Relaxed structures: Zn0.1875Cd0.8125Se/Zn0.375Cd0.25Mg0.375Se0.8125Te0.1875 on InP(001)

Each layer is strained to the substrate's lattice, and an alloy is one quasirandom cell.

Bulk Zn0.375Cd0.25Mg0.375Se0.8125Te0.1875, strained in its (001) plane (4 Cd, 6 Mg, 13 Se, 3 Te and 6 Zn atoms), relaxed in r2SCAN+rVV10:
32
Lattice="8.3226 0 0 0 8.3226 0 0 0 12.0951" pbc="T T T"
Cd 8.298 0.001 0.713
Zn 8.291 4.127 0.777
Cd 4.212 0.112 0.883
Zn 4.202 4.071 0.886
Se 2.039 4.057 2.152
Se 2.032 0.069 2.345
Se 6.298 4.146 2.258
Se 6.319 0.003 2.439
Mg 1.957 6.186 3.634
Zn 1.957 2.111 3.672
Zn 6.345 2.114 3.705
Zn 6.341 6.2 3.698
Te 4.147 2.148 5.125
Se 8.32 2.105 5.161
Te 4.216 6.193 5.192
Se 8.269 6.258 5.229
Mg 8.268 0.056 6.732
Mg 8.276 4.157 6.689
Cd 4.184 0.035 6.928
Mg 4.193 4.151 6.979
Se 2.001 4.182 8.238
Se 1.956 8.299 8.346
Se 6.317 4.066 8.363
Se 6.343 0.087 8.468
Mg 1.961 6.191 9.789
Mg 6.361 6.192 9.793
Cd 2.085 2.12 9.899
Zn 6.273 2.116 9.884
Se 4.292 2.197 11.366
Se 8.217 2.192 11.368
Se 0 6.101 11.405
Te 4.16 6.152 11.409

A superlattice of the two layers (26 Cd, 7 Mg, 43 Se, 5 Te and 15 Zn atoms), relaxed in r2SCAN:
96
Lattice="8.3226 0 0 0 8.3226 0 0 0 36.7967" pbc="T T T"
Cd 8.315 4.157 0.629
Zn 8.301 8.32 0.602
Cd 4.161 0.01 0.834
Cd 4.172 4.143 0.905
Se 1.89 0.001 2.184
Se 6.417 0.012 2.203
Se 1.994 4.162 2.346
Se 6.334 4.157 2.364
Cd 1.968 2.034 3.884
Cd 6.354 2.037 3.907
Cd 1.972 6.29 3.882
Cd 6.351 6.292 3.888
Se 4.16 6.256 5.348
Se 4.155 2.069 5.351
Se 0.003 6.252 5.649
Se 0.007 2.079 5.658
Zn 0.007 0.001 6.994
Cd 4.165 0.001 6.963
Zn 0.006 4.169 7.001
Cd 4.164 4.163 6.957
Se 1.98 0.003 8.432
Se 6.353 0.003 8.43
Se 1.976 4.162 8.464
Se 6.355 4.162 8.462
Cd 2.007 2.062 10.068
Cd 6.324 2.061 10.069
Cd 2.01 6.264 10.064
Cd 6.323 6.264 10.065
Se 4.165 2.056 11.573
Se 4.165 6.266 11.568
Se 0.005 1.951 11.793
Se 0.007 6.371 11.783
Cd 4.161 4.162 13.135
Cd 0.009 4.164 13.221
Cd 4.164 8.32 13.226
Zn 0.013 8.317 13.295
Se 6.337 8.306 14.748
Se 2.118 4.166 14.777
Se 6.214 4.173 14.763
Se 2.001 8.315 14.763
Cd 6.232 2.086 16.346
Cd 2.097 2.09 16.381
Cd 2.104 6.228 16.4
Cd 6.225 6.228 16.394
Se 4.181 2.176 18.005
Se 8.31 2.186 17.952
Se 0.001 6.116 17.98
Se 4.168 6.144 18.045
Cd 8.315 0.002 19.401
Zn 8.309 4.136 19.43
Cd 4.184 0.016 19.512
Zn 4.186 4.143 19.49
Se 2.049 4.1 20.808
Se 6.284 4.165 20.87
Se 2.041 0.048 21.025
Se 6.296 8.321 21.07
Zn 1.985 2.125 22.302
Zn 6.334 2.125 22.321
Mg 1.932 6.185 22.321
Zn 6.332 6.202 22.337
Se -0.001 2.106 23.77
Te 4.157 2.149 23.769
Te 4.211 6.177 23.839
Se 8.244 6.241 23.888
Mg 8.277 0.058 25.341
Mg 8.278 4.129 25.333
Cd 4.19 0.025 25.558
Mg 4.189 4.138 25.625
Se 1.998 4.19 26.871
Se 6.316 4.08 26.994
Se 1.952 8.307 26.963
Se 6.355 0.096 27.083
Mg 1.945 6.209 28.408
Mg 6.361 6.214 28.415
Cd 2.082 2.123 28.524
Zn 6.27 2.124 28.5
Se 4.292 2.198 29.985
Se 8.211 2.196 29.983
Te 4.153 6.147 30.019
Se 8.316 6.104 30.02
Cd 8.289 0.005 31.421
Zn 8.29 4.127 31.487
Cd 4.208 0.107 31.586
Zn 4.204 4.072 31.603
Se 2.028 4.05 32.874
Se 2.027 0.079 33.04
Se 6.31 4.147 32.984
Se 6.311 0.004 33.142
Mg 1.934 6.197 34.314
Zn 1.946 2.102 34.407
Zn 6.372 2.107 34.422
Zn 6.341 6.212 34.421
Te 4.155 2.11 35.82
Se 0.002 1.995 35.91
Te 4.184 6.205 35.861
Se 8.279 6.328 35.927
